Relaxed crystal structures

Hf2NbTe2 (I4/mmm), relaxed in r2SCAN+D4:
{"group": "I4/mmm", "cell": {"a": 3.651, "c": 18.285}, "sites": [["Hf", "4e", 0, 0, 0.4133], ["Nb", "2a", 0, 0, 0], ["Te", "4e", 0, 0, 0.1629]]}

PtIrTe3 (R-3m), relaxed in r2SCAN+D4:
{"group": "R-3m", "cell": {"a": 3.96, "c": 52.605}, "sites": [["Pt", "6c", 0, 0, 0.1527], ["Ir", "6c", 0, 0, 0.0514], ["Te", "6c", 0, 0, 0.2565], ["Te", "6c", 0, 0, 0.3587], ["Te", "6c", 0, 0, 0.4623]]}

Nb2PtTe6 (C2/m), relaxed in r2SCAN+D4:
{"group": "C2/m", "cell": {"a": 20.379, "b": 3.736, "c": 9.274, "beta": 136.69}, "sites": [["Pt", "2a", 0, 0, 0], ["Nb", "4i", 0.3072, 0, -0.0126], ["Te", "4i", 0.9609, 0, 0.2218], ["Te", "4i", 0.3264, 0, 0.3168], ["Te", "4i", 0.6381, 0, 0.2236]]}

Nb2PtTe6 (C2/m), relaxed in optB86b-vdW:
{"group": "C2/m", "cell": {"a": 20.435, "b": 3.699, "c": 9.194, "beta": 137.12}, "sites": [["Pt", "2a", 0, 0, 0], ["Nb", "4i", 0.3063, 0, -0.013], ["Te", "4i", 0.9617, 0, 0.2269], ["Te", "4i", 0.3298, 0, 0.3269], ["Te", "4i", 0.6421, 0, 0.2308]]}

AuGeTe (P-3m1), relaxed in r2SCAN+D4:
{"group": "P-3m1", "cell": {"a": 4.039, "c": 10.504}, "sites": [["Ge", "2c", 0, 0, 0.119], ["Au", "2d", "1/3", "2/3", 0.2206], ["Te", "2d", "1/3", "2/3", 0.6315]]}

Zr5Ge2Te4 (R-3m), relaxed in r2SCAN+D4:
{"group": "R-3m", "cell": {"a": 3.892, "c": 61.794}, "sites": [["Zr", "3a", 0, 0, 0], ["Zr", "6c", 0, 0, 0.0625], ["Zr", "6c", 0, 0, 0.4447], ["Ge", "6c", 0, 0, 0.2471], ["Te", "6c", 0, 0, 0.1407], ["Te", "6c", 0, 0, 0.3639]]}
